Relaxed structures from a DFT study of Ni substituting for Al at the Σ5 (210)[001] symmetric tilt grain boundary in CsCl-type NiAl

They can include metastable forms and reference structures, such as a clean host or a free molecule. Learned potentials proposed many of the starting structures, and made any amorphous part.

A periodic cell (Al87Ni89), relaxed in r2SCAN with the first 24 atoms held:
176
Lattice="5.7275 6.4036 0 -5.7275 6.4036 0 0 0 28.8485" pbc="T T T"
Al -2.148 4.396 0.746
Al 0.716 4.396 0.746
Al 3.58 4.396 0.746
Al 0.716 10.8 0.746
Ni -3.58 6.177 1.605
Ni -0.716 6.177 1.605
Ni 2.148 6.177 1.605
Ni 5.012 6.177 1.605
Al 0.716 1.721 1.888
Al -2.148 8.125 1.888
Al 0.716 8.125 1.888
Al 3.58 8.125 1.888
Ni -2.148 4.043 27.233
Ni 0.716 4.044 27.233
Ni 3.58 4.043 27.233
Ni 0.716 10.447 27.233
Al -0.716 2.226 28.099
Al -3.58 8.63 28.099
Al -0.716 8.63 28.099
Al 2.148 8.63 28.099
Ni -5.012 6.721 28.502
Ni -2.148 6.721 28.502
Ni 0.716 6.721 28.502
Ni 3.58 6.721 28.502
Ni -0.716 3.613 2.638
Ni 2.148 3.614 2.64
Ni -0.715 10.018 2.639
Ni 2.149 10.017 2.638
Al -2.147 5.54 3.393
Al 0.715 5.54 3.392
Al 3.58 5.54 3.391
Al 0.718 11.944 3.392
Ni -0.715 1.116 3.926
Ni -3.579 7.519 3.928
Ni -0.717 7.519 3.928
Ni 2.147 7.52 3.926
Al -2.148 2.994 4.583
Al 0.717 2.994 4.583
Al -2.148 9.397 4.583
Al 0.715 9.397 4.583
Ni -3.579 4.891 5.273
Ni -0.717 4.891 5.274
Ni 2.147 4.894 5.269
Ni -0.715 11.298 5.268
Al -5.01 6.834 5.879
Al -2.148 6.831 5.883
Al 0.713 6.834 5.879
Al 3.579 6.835 5.877
Ni -0.715 2.337 6.492
Ni -3.578 8.74 6.495
Ni -0.718 8.74 6.495
Ni 2.146 8.741 6.492
Al -2.149 4.27 7.186
Al 0.718 4.271 7.181
Al 3.579 4.273 7.175
Al 0.712 10.675 7.181
Ni -3.585 6.204 7.83
Ni -0.714 6.204 7.83
Ni 2.147 6.212 7.82
Ni 5.01 6.211 7.82
Al 0.718 1.726 8.439
Al -2.149 8.121 8.444
Al 0.711 8.13 8.439
Al 3.579 8.137 8.438
Ni -0.705 3.667 9.105
Ni 2.158 3.659 9.094
Ni -0.73 10.063 9.093
Ni 2.134 10.07 9.104
Al 3.578 5.57 9.745
Al -2.15 5.556 9.758
Al 0.737 5.559 9.767
Al 0.691 11.963 9.766
Ni -0.714 1.092 10.366
Ni -3.587 7.462 10.379
Ni -0.713 7.462 10.378
Ni 2.142 7.496 10.366
Al -2.15 3.02 10.977
Al 0.735 3.008 10.979
Al -2.149 9.4 10.985
Al 0.693 9.412 10.977
Ni -3.616 4.887 11.7
Ni -0.685 4.886 11.7
Ni 2.209 4.881 11.725
Ni -0.78 11.286 11.724
Al -5.032 6.839 12.324
Al -2.149 6.812 12.31
Al 0.732 6.838 12.322
Al 3.577 6.87 12.27
Ni -0.707 2.381 12.808
Ni -3.569 8.737 12.787
Ni -0.728 8.736 12.787
Ni 2.133 8.785 12.808
Al -2.15 4.176 13.68
Al 0.812 4.183 13.684
Al 0.615 10.588 13.685
Ni -3.596 6.068 14.078
Ni -0.702 6.068 14.078
Ni 2.225 6.117 14.064
Ni 4.927 6.116 14.064
Ni -2.152 10.386 14.126
Al -3.554 8.436 15.139
Al -0.75 8.436 15.139
Al -0.711 2.018 15.158
Al 2.133 8.422 15.158
Ni -5.016 6.642 16.002
Ni -2.151 6.625 16.015
Ni 0.713 6.643 16.004
Ni 3.576 6.664 16.042
Al 2.169 4.685 16.243
Al -0.745 11.088 16.243
Al -3.592 4.682 16.298
Al -0.711 4.682 16.298
Ni -2.152 9.198 17.05
Ni -2.153 2.797 17.056
Ni 0.726 2.795 17.05
Ni 0.697 9.199 17.05
Al -0.71 0.875 17.806
Al -3.582 7.268 17.794
Al -0.721 7.268 17.795
Al 2.136 7.278 17.807
Ni -2.151 5.285 18.334
Ni 0.731 5.285 18.315
Ni 3.577 5.291 18.329
Ni 0.695 11.688 18.315
Al -0.712 3.415 18.991
Al 2.152 3.41 18.989
Al -0.727 9.813 18.989
Al 2.138 9.819 18.991
Ni 0.72 1.514 19.679
Ni -2.151 7.902 19.691
Ni 0.705 7.917 19.68
Ni 3.577 7.923 19.678
Al -3.587 5.97 20.279
Al -0.714 5.969 20.279
Al 2.147 5.976 20.282
Al 5.007 5.976 20.282
Ni -2.15 4.07 20.896
Ni 0.721 4.07 20.9
Ni 3.578 4.068 20.904
Ni 0.706 10.473 20.901
Al -0.716 2.137 21.586
Al -3.582 8.537 21.59
Al -0.718 8.537 21.591
Al 2.144 8.54 21.587
Ni -5.014 6.599 22.221
Ni -2.149 6.596 22.225
Ni 0.715 6.6 22.221
Ni 3.578 6.602 22.223
Al -3.583 4.678 22.847
Al -0.716 4.678 22.847
Al 2.148 4.681 22.851
Al -0.718 11.084 22.851
Ni -2.148 2.744 23.505
Ni 0.716 2.742 23.511
Ni -2.149 9.147 23.508
Ni 0.715 9.146 23.512
Al -0.717 0.838 24.155
Al -3.581 7.241 24.155
Al -0.716 7.241 24.155
Al 2.148 7.242 24.155
Ni -2.148 5.328 24.787
Ni 0.716 5.327 24.789
Ni 3.579 5.328 24.793
Ni 0.715 11.73 24.789
Al -0.717 3.397 25.39
Al 2.148 3.397 25.391
Al -0.717 9.801 25.391
Al 2.148 9.8 25.39
Ni 0.716 1.508 26.102
Ni -2.148 7.911 26.101
Ni 0.716 7.911 26.102
Ni 3.58 7.91 26.102
Al -3.58 5.968 26.724
Al -0.716 5.969 26.724
Al 2.147 5.969 26.725
Al 5.012 5.969 26.725

A periodic cell (Al87Ni89), relaxed in r2SCAN with the first 24 atoms held:
176
Lattice="5.7275 6.4036 0 -5.7275 6.4036 0 0 0 28.8485" pbc="T T T"
Al -2.148 4.396 0.746
Al 0.716 4.396 0.746
Al 3.58 4.396 0.746
Al 0.716 10.8 0.746
Ni -3.58 6.177 1.605
Ni -0.716 6.177 1.605
Ni 2.148 6.177 1.605
Ni 5.012 6.177 1.605
Al 0.716 1.721 1.888
Al -2.148 8.125 1.888
Al 0.716 8.125 1.888
Al 3.58 8.125 1.888
Ni -2.148 4.043 27.233
Ni 0.716 4.044 27.233
Ni 3.58 4.043 27.233
Ni 0.716 10.447 27.233
Al -0.716 2.226 28.099
Al -3.58 8.63 28.099
Al -0.716 8.63 28.099
Al 2.148 8.63 28.099
Ni -5.012 6.721 28.502
Ni -2.148 6.721 28.502
Ni 0.716 6.721 28.502
Ni 3.58 6.721 28.502
Ni -0.716 3.613 2.639
Ni 2.148 3.613 2.64
Ni -0.716 10.016 2.639
Ni 2.148 10.017 2.64
Al -2.148 5.538 3.39
Al 0.716 5.537 3.39
Al 3.58 5.537 3.39
Al 0.716 11.941 3.39
Ni -0.717 1.113 3.926
Ni -3.58 7.517 3.925
Ni -0.716 7.516 3.925
Ni 2.148 7.517 3.925
Al -2.148 2.99 4.582
Al 0.715 2.989 4.582
Al -2.148 9.392 4.581
Al 0.716 9.393 4.581
Ni -3.58 4.886 5.268
Ni -0.716 4.887 5.268
Ni 2.148 4.886 5.268
Ni -0.716 11.289 5.268
Al -5.013 6.827 5.876
Al -2.149 6.827 5.875
Al 0.716 6.827 5.875
Al 3.58 6.827 5.876
Ni -0.717 2.329 6.493
Ni -3.581 8.732 6.491
Ni -0.716 8.732 6.491
Ni 2.148 8.732 6.491
Al -2.149 4.262 7.177
Al 0.715 4.262 7.177
Al 3.578 4.261 7.177
Al 0.715 10.665 7.178
Ni -3.581 6.199 7.814
Ni -0.717 6.201 7.814
Ni 2.147 6.199 7.815
Ni 5.01 6.198 7.818
Al 0.713 1.714 8.441
Al -2.15 8.119 8.439
Al 0.715 8.119 8.439
Al 3.579 8.117 8.441
Ni -0.718 3.649 9.094
Ni 2.144 3.65 9.096
Ni -0.718 10.055 9.096
Ni 2.148 10.054 9.096
Al -2.149 5.554 9.743
Al 0.713 5.554 9.743
Al 3.576 5.554 9.747
Al 0.716 11.958 9.747
Ni -0.718 1.058 10.386
Ni -3.582 7.467 10.379
Ni -0.718 7.469 10.376
Ni 2.146 7.467 10.38
Al -2.149 2.99 10.976
Al 0.713 2.99 10.976
Al -2.148 9.4 10.976
Al 0.712 9.4 10.976
Ni -3.576 4.882 11.693
Ni -0.718 4.879 11.687
Ni 2.139 4.882 11.693
Ni -0.718 11.29 11.69
Al -5.004 6.819 12.327
Al -2.144 6.825 12.309
Al 0.708 6.826 12.31
Al 3.568 6.819 12.327
Ni -0.718 2.333 12.813
Ni -3.573 8.749 12.812
Ni 2.137 8.749 12.812
Ni -0.719 8.752 12.82
Al -2.144 4.146 13.679
Al 0.708 4.146 13.678
Al 3.575 4.17 13.681
Al 0.717 10.572 13.682
Ni -3.545 6.063 14.104
Ni -0.718 6.065 14.096
Ni 2.11 6.063 14.103
Ni 5.01 6.071 14.095
Al -0.719 1.981 15.174
Al -3.572 8.383 15.167
Al -0.718 8.394 15.196
Al 2.135 8.383 15.167
Ni -4.994 6.62 16.044
Ni 3.557 6.619 16.044
Ni -2.114 6.622 16.07
Ni 0.678 6.622 16.069
Al -3.577 4.666 16.31
Al -0.718 4.659 16.318
Al 2.141 4.665 16.309
Al -0.718 11.082 16.31
Ni -2.154 9.183 17.045
Ni 0.718 9.184 17.043
Ni -2.157 2.762 17.058
Ni 0.719 2.761 17.058
Al -0.718 0.848 17.809
Al -3.54 7.259 17.828
Al 2.103 7.26 17.827
Ni -0.718 7.293 17.874
Ni -2.137 5.271 18.321
Ni 0.699 5.272 18.321
Ni 3.582 5.271 18.345
Ni 0.709 11.674 18.344
Al -0.718 3.397 18.994
Al 2.129 3.416 18.996
Al -0.717 9.741 18.969
Al 2.161 9.819 18.996
Ni 0.708 1.5 19.682
Ni -2.196 7.933 19.722
Ni 0.76 7.931 19.724
Ni 3.583 7.903 19.682
Al -0.718 6.022 20.215
Al -3.584 5.966 20.289
Al 2.148 5.966 20.289
Al 5.01 5.961 20.288
Ni -2.129 4.09 20.903
Ni 0.693 4.09 20.903
Ni 3.581 4.061 20.893
Ni 0.711 10.466 20.893
Al -0.718 2.137 21.589
Al -3.594 8.547 21.594
Al -0.717 8.543 21.595
Al 2.159 8.547 21.595
Ni -5.016 6.599 22.228
Ni -2.144 6.605 22.213
Ni 0.709 6.605 22.213
Ni 3.582 6.599 22.228
Al -3.58 4.684 22.846
Al -0.717 4.691 22.848
Al 2.146 4.684 22.846
Al -0.717 11.082 22.849
Ni -2.147 2.75 23.507
Ni 0.713 2.749 23.507
Ni -2.152 9.151 23.513
Ni 0.719 9.151 23.513
Al -0.717 0.841 24.158
Al -3.581 7.244 24.153
Al -0.716 7.246 24.154
Al 2.148 7.244 24.154
Ni -2.149 5.331 24.786
Ni 0.716 5.332 24.786
Ni 3.579 5.329 24.79
Ni 0.715 11.732 24.79
Al -0.716 3.4 25.391
Al 2.146 3.399 25.391
Al -0.716 9.802 25.391
Al 2.15 9.803 25.392
Ni 0.717 1.508 26.103
Ni -2.149 7.911 26.101
Ni 0.717 7.911 26.102
Ni 3.579 7.912 26.104
Al -3.579 5.969 26.724
Al -0.716 5.97 26.723
Al 2.147 5.969 26.724
Al 5.011 5.97 26.724

A periodic cell (Al87Ni89), relaxed in r2SCAN with the first 24 atoms held:
176
Lattice="5.7275 6.4036 0 -5.7275 6.4036 0 0 0 28.8485" pbc="T T T"
Al -2.148 4.396 0.746
Al 0.716 4.396 0.746
Al 3.58 4.396 0.746
Al 0.716 10.8 0.746
Ni -3.58 6.177 1.605
Ni -0.716 6.177 1.605
Ni 2.148 6.177 1.605
Ni 5.012 6.177 1.605
Al 0.716 1.721 1.888
Al -2.148 8.125 1.888
Al 0.716 8.125 1.888
Al 3.58 8.125 1.888
Ni -2.148 4.043 27.233
Ni 0.716 4.044 27.233
Ni 3.58 4.043 27.233
Ni 0.716 10.447 27.233
Al -0.716 2.226 28.099
Al -3.58 8.63 28.099
Al -0.716 8.63 28.099
Al 2.148 8.63 28.099
Ni -5.012 6.721 28.502
Ni -2.148 6.721 28.502
Ni 0.716 6.721 28.502
Ni 3.58 6.721 28.502
Ni -0.715 3.613 2.637
Ni 2.147 3.614 2.64
Ni -0.714 10.017 2.64
Ni 2.148 10.017 2.637
Al -2.147 5.542 3.391
Al 0.713 5.541 3.39
Al 3.58 5.541 3.39
Al 0.719 11.945 3.39
Ni -0.716 1.117 3.924
Ni -3.58 7.523 3.928
Ni -0.716 7.523 3.928
Ni 2.147 7.521 3.924
Al -2.148 2.995 4.581
Al 0.714 2.994 4.585
Al -2.148 9.399 4.584
Al 0.717 9.398 4.586
Ni -3.576 4.897 5.272
Ni -0.719 4.896 5.273
Ni 2.142 4.894 5.262
Ni -0.711 11.298 5.262
Al -5.01 6.837 5.878
Al -2.148 6.842 5.878
Al 0.714 6.836 5.878
Al 3.579 6.832 5.875
Ni -0.721 2.332 6.492
Ni -3.575 8.744 6.507
Ni -0.721 8.745 6.507
Ni 2.152 8.736 6.492
Al -2.149 4.266 7.183
Al 0.702 4.276 7.173
Al 3.579 4.278 7.162
Al 0.728 10.679 7.172
Ni -3.565 6.224 7.816
Ni -0.733 6.224 7.816
Ni 2.15 6.204 7.82
Ni 5.007 6.204 7.819
Al 0.711 1.717 8.437
Al 0.719 8.12 8.436
Al 3.579 8.115 8.444
Al -2.149 8.162 8.499
Ni 2.115 3.674 9.045
Ni -0.684 10.077 9.043
Ni -0.719 3.643 9.104
Ni 2.147 10.046 9.104
Al -2.15 5.543 9.741
Al 0.708 5.561 9.74
Al 0.721 11.964 9.739
Al 3.578 5.505 9.762
Ni -0.714 1.062 10.377
Ni -3.583 7.445 10.374
Ni -0.718 7.445 10.374
Ni 2.142 7.465 10.377
Ni -2.149 9.409 10.884
Al -2.15 2.985 10.981
Al 0.779 2.995 10.957
Al 0.649 9.399 10.957
Ni -3.594 4.866 11.677
Ni -0.706 4.865 11.678
Ni 2.16 4.894 11.687
Ni -0.732 11.297 11.686
Al -5.001 6.822 12.31
Al -2.15 6.828 12.276
Al 0.702 6.822 12.309
Al 3.578 6.847 12.319
Ni -0.677 2.349 12.794
Ni -3.52 8.77 12.777
Ni -0.777 8.769 12.778
Ni 2.104 8.752 12.794
Al 3.578 4.187 13.64
Al -2.15 4.133 13.656
Al 0.727 4.159 13.67
Al 0.701 10.563 13.671
Ni -3.559 6.052 14.073
Ni -0.74 6.052 14.073
Ni 2.133 6.083 14.08
Ni 5.022 6.083 14.081
Al -3.585 8.396 15.135
Al -0.718 8.396 15.136
Al -0.721 1.995 15.163
Al 2.144 8.398 15.163
Ni -5.003 6.619 16.022
Ni -2.151 6.624 16.022
Ni 0.701 6.619 16.023
Ni 3.575 6.619 16.025
Al -3.58 4.667 16.307
Al -0.723 4.667 16.307
Al 2.144 4.672 16.3
Al -0.72 11.076 16.299
Ni 0.72 2.777 17.047
Ni -2.152 9.183 17.045
Ni 0.703 9.181 17.047
Ni -2.153 2.774 17.057
Al -0.715 0.853 17.804
Al -3.58 7.259 17.807
Al -0.722 7.259 17.807
Al 2.141 7.257 17.804
Ni -2.151 5.276 18.341
Ni 0.713 5.277 18.338
Ni 3.577 5.279 18.34
Ni 0.713 11.68 18.338
Al -0.717 3.4 18.993
Al 2.146 3.402 18.993
Al -0.72 9.805 18.993
Al 2.142 9.804 18.993
Ni 0.715 1.504 19.683
Ni -2.15 7.908 19.685
Ni 0.712 7.908 19.683
Ni 3.577 7.908 19.68
Al -3.582 5.966 20.29
Al -0.718 5.965 20.29
Al 2.145 5.966 20.289
Al 5.01 5.966 20.289
Ni -2.15 4.06 20.904
Ni 0.714 4.061 20.904
Ni 3.578 4.061 20.903
Ni 0.714 10.464 20.904
Al -0.718 2.128 21.591
Al -3.582 8.532 21.592
Al -0.717 8.532 21.592
Al 2.146 8.531 21.591
Ni -5.013 6.593 22.229
Ni -2.149 6.594 22.229
Ni 0.715 6.593 22.229
Ni 3.578 6.594 22.227
Al -3.581 4.673 22.852
Al -0.717 4.673 22.852
Al 2.147 4.673 22.852
Al -0.717 11.077 22.852
Ni -2.149 2.738 23.511
Ni 0.715 2.737 23.512
Ni -2.149 9.142 23.512
Ni 0.716 9.141 23.512
Al -0.717 0.833 24.158
Al -3.581 7.237 24.158
Al -0.717 7.237 24.158
Al 2.148 7.237 24.158
Ni -2.148 5.323 24.791
Ni 0.715 5.323 24.792
Ni 3.579 5.323 24.792
Ni 0.715 11.727 24.792
Al -0.716 3.394 25.392
Al 2.147 3.394 25.392
Al -0.716 9.797 25.392
Al 2.148 9.798 25.392
Ni 0.716 1.506 26.103
Ni -2.148 7.909 26.104
Ni 0.716 7.909 26.103
Ni 3.58 7.909 26.103
Al -3.58 5.967 26.726
Al -0.716 5.968 26.726
Al 2.148 5.968 26.726
Al 5.011 5.967 26.726

A periodic cell (Al87Ni89), relaxed in r2SCAN with the first 24 atoms held:
176
Lattice="5.7275 6.4036 0 -5.7275 6.4036 0 0 0 28.8485" pbc="T T T"
Al -2.148 4.396 0.746
Al 0.716 4.396 0.746
Al 3.58 4.396 0.746
Al 0.716 10.8 0.746
Ni -3.58 6.177 1.605
Ni -0.716 6.177 1.605
Ni 2.148 6.177 1.605
Ni 5.012 6.177 1.605
Al 0.716 1.721 1.888
Al -2.148 8.125 1.888
Al 0.716 8.125 1.888
Al 3.58 8.125 1.888
Ni -2.148 4.043 27.233
Ni 0.716 4.044 27.233
Ni 3.58 4.043 27.233
Ni 0.716 10.447 27.233
Al -0.716 2.226 28.099
Al -3.58 8.63 28.099
Al -0.716 8.63 28.099
Al 2.148 8.63 28.099
Ni -5.012 6.721 28.502
Ni -2.148 6.721 28.502
Ni 0.716 6.721 28.502
Ni 3.58 6.721 28.502
Ni -0.715 3.61 2.636
Ni 2.147 3.611 2.638
Ni -0.716 10.014 2.637
Ni 2.149 10.014 2.637
Al -2.147 5.532 3.389
Al 0.715 5.532 3.389
Al 3.579 5.532 3.388
Al 0.717 11.936 3.388
Ni -0.716 1.105 3.923
Ni -3.58 7.51 3.925
Ni -0.716 7.509 3.925
Ni 2.147 7.51 3.924
Al -2.147 2.98 4.578
Al 0.715 2.98 4.578
Al -2.148 9.383 4.576
Al 0.716 9.384 4.576
Ni -3.58 4.875 5.266
Ni -0.716 4.875 5.269
Ni 2.148 4.874 5.266
Ni -0.716 11.279 5.261
Al -5.013 6.814 5.871
Al -2.148 6.812 5.873
Al 0.715 6.812 5.873
Al 3.579 6.814 5.871
Ni -0.717 2.315 6.487
Ni -3.579 8.717 6.484
Ni -0.716 8.717 6.482
Ni 2.146 8.717 6.484
Al -2.151 4.243 7.173
Al 0.717 4.242 7.173
Al 3.581 4.244 7.169
Al 0.712 10.647 7.169
Ni -3.586 6.176 7.81
Ni -0.718 6.174 7.817
Ni 2.151 6.176 7.81
Ni 5.01 6.18 7.81
Al 0.715 1.695 8.429
Al -2.149 8.093 8.428
Al 0.713 8.092 8.429
Al 3.578 8.099 8.429
Ni -0.718 3.625 9.091
Ni 2.159 3.622 9.084
Ni -0.718 10.029 9.087
Ni 2.132 10.025 9.084
Al -2.164 5.518 9.737
Al 0.727 5.519 9.737
Al 3.585 5.528 9.743
Al 0.706 11.931 9.743
Ni -0.718 1.055 10.366
Ni -3.591 7.441 10.36
Ni -0.719 7.419 10.355
Ni 2.154 7.441 10.36
Al -2.164 2.971 10.969
Al 0.727 2.971 10.968
Al -2.136 9.357 10.97
Al 0.699 9.357 10.97
Ni -3.618 4.836 11.7
Ni -0.718 4.843 11.662
Ni 2.181 4.836 11.7
Ni -0.719 11.253 11.704
Al -5.015 6.801 12.3
Al -2.163 6.768 12.276
Al 0.725 6.769 12.275
Al 3.577 6.801 12.3
Ni -0.718 2.334 12.792
Ni -0.72 8.646 12.781
Ni -3.563 8.714 12.81
Ni 2.127 8.714 12.81
Al -2.154 4.149 13.666
Al 0.717 4.149 13.666
Al 3.606 4.122 13.726
Al 0.684 10.525 13.726
Ni -3.572 6.078 14.093
Ni -0.717 6.073 14.063
Ni 2.134 6.078 14.093
Ni 5.009 6.088 14.073
Al -0.72 2.015 15.146
Al -3.461 8.437 15.168
Al 2.021 8.438 15.168
Ni -0.715 8.785 15.15
Ni -5.011 6.658 16.01
Ni -2.046 6.7 15.993
Ni 0.608 6.7 15.994
Ni 3.572 6.658 16.01
Al -3.547 4.745 16.312
Al -0.719 4.685 16.297
Al 2.109 4.745 16.312
Al -0.719 11.063 16.272
Ni -2.166 2.804 17.028
Ni 0.726 2.804 17.028
Ni -2.196 9.243 17.134
Ni 0.758 9.243 17.137
Al -0.719 0.886 17.79
Al -3.566 7.285 17.786
Al 2.128 7.284 17.787
Al -0.719 7.362 17.803
Ni -2.122 5.323 18.335
Ni 0.685 5.322 18.335
Ni 3.57 5.322 18.334
Ni 0.721 11.726 18.334
Al -0.719 3.423 18.982
Al 2.124 3.445 19.003
Al 2.166 9.849 19.005
Al -0.718 9.86 19.015
Ni 0.713 1.52 19.67
Ni 3.577 7.923 19.671
Ni -2.158 7.952 19.687
Ni 0.722 7.952 19.687
Al -3.574 5.997 20.284
Al -0.718 6.008 20.285
Al 2.138 5.996 20.284
Al 5.01 5.993 20.287
Ni -2.137 4.09 20.906
Ni 0.701 4.09 20.906
Ni 3.567 4.093 20.913
Ni 0.725 10.497 20.913
Al -0.718 2.148 21.585
Al -3.59 8.559 21.59
Al -0.718 8.565 21.592
Al 2.155 8.559 21.59
Ni -5.012 6.613 22.224
Ni -2.149 6.627 22.221
Ni 0.715 6.627 22.221
Ni 3.578 6.612 22.225
Al -3.574 4.698 22.854
Al -0.717 4.7 22.854
Al 2.14 4.697 22.854
Al -0.717 11.098 22.854
Ni -2.145 2.756 23.509
Ni 0.712 2.756 23.508
Ni -2.152 9.161 23.51
Ni 0.719 9.161 23.51
Al -0.716 0.848 24.156
Al -3.581 7.253 24.156
Al -0.716 7.256 24.156
Al 2.148 7.253 24.157
Ni -2.147 5.339 24.794
Ni 0.714 5.339 24.794
Ni 3.578 5.336 24.793
Ni 0.717 11.739 24.793
Al -0.716 3.405 25.392
Al 2.146 3.405 25.391
Al -0.716 9.807 25.391
Al 2.15 9.808 25.391
Ni 0.715 1.512 26.103
Ni -2.149 7.916 26.103
Ni 0.717 7.916 26.103
Ni 3.581 7.916 26.103
Al -3.58 5.972 26.726
Al -0.716 5.973 26.727
Al 2.148 5.972 26.726
Al 5.012 5.971 26.725

A periodic cell (Al87Ni89), relaxed in r2SCAN with the first 24 atoms held:
176
Lattice="5.7275 6.4036 0 -5.7275 6.4036 0 0 0 28.8485" pbc="T T T"
Al -2.148 4.396 0.746
Al 0.716 4.396 0.746
Al 3.58 4.396 0.746
Al 0.716 10.8 0.746
Ni -3.58 6.177 1.605
Ni -0.716 6.177 1.605
Ni 2.148 6.177 1.605
Ni 5.012 6.177 1.605
Al 0.716 1.721 1.888
Al -2.148 8.125 1.888
Al 0.716 8.125 1.888
Al 3.58 8.125 1.888
Ni -2.148 4.043 27.233
Ni 0.716 4.044 27.233
Ni 3.58 4.043 27.233
Ni 0.716 10.447 27.233
Al -0.716 2.226 28.099
Al -3.58 8.63 28.099
Al -0.716 8.63 28.099
Al 2.148 8.63 28.099
Ni -5.012 6.721 28.502
Ni -2.148 6.721 28.502
Ni 0.716 6.721 28.502
Ni 3.58 6.721 28.502
Ni -0.716 3.614 2.636
Ni 2.148 3.615 2.639
Ni -0.715 10.019 2.639
Ni 2.149 10.018 2.636
Al -2.148 5.542 3.392
Al 0.714 5.542 3.392
Al 3.58 5.542 3.392
Al 0.718 11.945 3.392
Ni -0.717 1.117 3.925
Ni -3.582 7.523 3.926
Ni -0.714 7.523 3.925
Ni 2.148 7.521 3.924
Al -2.148 2.997 4.584
Al 0.709 2.997 4.582
Al -2.148 9.4 4.581
Al 0.722 9.401 4.582
Ni -3.579 4.9 5.276
Ni -0.718 4.9 5.276
Ni 2.145 4.894 5.27
Ni -0.714 11.298 5.27
Al -5.013 6.838 5.88
Al -2.148 6.842 5.876
Al 0.716 6.838 5.88
Al 3.579 6.836 5.878
Ni -0.721 2.341 6.5
Ni -3.587 8.749 6.485
Ni -0.71 8.749 6.485
Ni 2.151 8.744 6.5
Al -2.149 4.278 7.183
Al 0.708 4.275 7.183
Al 3.579 4.274 7.178
Al 0.721 10.679 7.183
Ni -3.571 6.216 7.827
Ni -0.728 6.216 7.827
Ni 2.145 6.205 7.819
Ni 5.011 6.205 7.82
Al 0.705 1.733 8.436
Al -2.149 8.144 8.421
Al 0.723 8.136 8.436
Al 3.578 8.124 8.448
Ni -0.74 3.673 9.106
Ni 2.141 3.665 9.099
Ni -0.713 10.069 9.099
Ni 2.168 10.077 9.107
Al 0.702 5.562 9.745
Al 3.578 5.561 9.747
Al 0.726 11.965 9.746
Al -2.15 5.602 9.81
Ni -3.601 7.518 10.329
Ni -0.699 7.517 10.329
Ni -0.706 1.058 10.384
Ni 2.134 7.46 10.384
Al -2.15 2.966 10.989
Al 0.712 3.007 10.982
Al -2.15 9.387 10.974
Al 0.715 9.41 10.982
Ni -3.566 4.845 11.698
Ni -0.733 4.846 11.698
Ni 2.136 4.895 11.681
Ni -0.709 11.299 11.681
Ni -2.15 6.815 12.187
Al -4.931 6.816 12.29
Al 0.63 6.817 12.29
Al 3.577 6.821 12.312
Ni -0.682 2.306 12.815
Ni -3.541 8.748 12.814
Ni -0.76 8.749 12.814
Ni 2.11 8.71 12.815
Al -2.149 4.114 13.651
Al 0.708 4.166 13.672
Al 3.577 4.204 13.676
Al 0.719 10.57 13.673
Ni -3.491 6.072 14.045
Ni -0.809 6.073 14.046
Ni 2.104 6.097 14.061
Ni 5.05 6.097 14.061
Al -0.712 1.989 15.173
Al -3.575 8.403 15.162
Al -0.728 8.403 15.162
Al 2.136 8.393 15.173
Ni -4.984 6.61 16.011
Ni -2.15 6.628 16.034
Ni 0.682 6.61 16.011
Ni 3.576 6.608 16.006
Al -3.575 4.666 16.295
Al -0.727 4.665 16.294
Al 2.139 4.676 16.304
Al -0.714 11.081 16.305
Ni -2.152 2.773 17.05
Ni 0.72 2.781 17.053
Ni -2.152 9.192 17.067
Ni 0.704 9.184 17.053
Al -0.713 0.847 17.79
Al -3.582 7.262 17.813
Al -0.719 7.262 17.814
Al 2.139 7.25 17.791
Ni -2.15 5.276 18.338
Ni 0.706 5.277 18.337
Ni 3.577 5.28 18.34
Ni 0.721 11.68 18.337
Al -0.721 3.398 18.993
Al 2.143 3.405 19
Al -0.716 9.809 19
Al 2.148 9.802 18.993
Ni 0.71 1.504 19.681
Ni -2.15 7.912 19.688
Ni 0.717 7.908 19.681
Ni 3.577 7.9 19.672
Al -3.58 5.967 20.29
Al -0.719 5.967 20.29
Al 2.143 5.965 20.287
Al 5.012 5.965 20.287
Ni -2.149 4.06 20.906
Ni 0.709 4.061 20.905
Ni 3.578 4.062 20.906
Ni 0.719 10.464 20.904
Al -0.72 2.126 21.589
Al -3.584 8.532 21.592
Al -0.715 8.533 21.592
Al 2.149 8.53 21.589
Ni -5.014 6.593 22.229
Ni -2.149 6.596 22.228
Ni 0.715 6.593 22.229
Ni 3.578 6.59 22.226
Al -3.58 4.674 22.852
Al -0.718 4.674 22.853
Al 2.146 4.673 22.852
Al -0.716 11.076 22.852
Ni -2.148 2.737 23.51
Ni 0.713 2.737 23.512
Ni -2.149 9.142 23.511
Ni 0.718 9.141 23.511
Al -0.717 0.833 24.157
Al -3.581 7.238 24.158
Al -0.716 7.238 24.158
Al 2.148 7.236 24.157
Ni -2.148 5.325 24.792
Ni 0.715 5.323 24.793
Ni 3.579 5.322 24.792
Ni 0.716 11.727 24.792
Al -0.717 3.394 25.392
Al 2.147 3.394 25.392
Al -0.716 9.797 25.392
Al 2.148 9.798 25.392
Ni 0.715 1.506 26.103
Ni -2.148 7.909 26.104
Ni 0.716 7.91 26.103
Ni 3.58 7.909 26.103
Al -3.58 5.968 26.726
Al -0.716 5.968 26.726
Al 2.148 5.968 26.725
Al 5.012 5.967 26.725
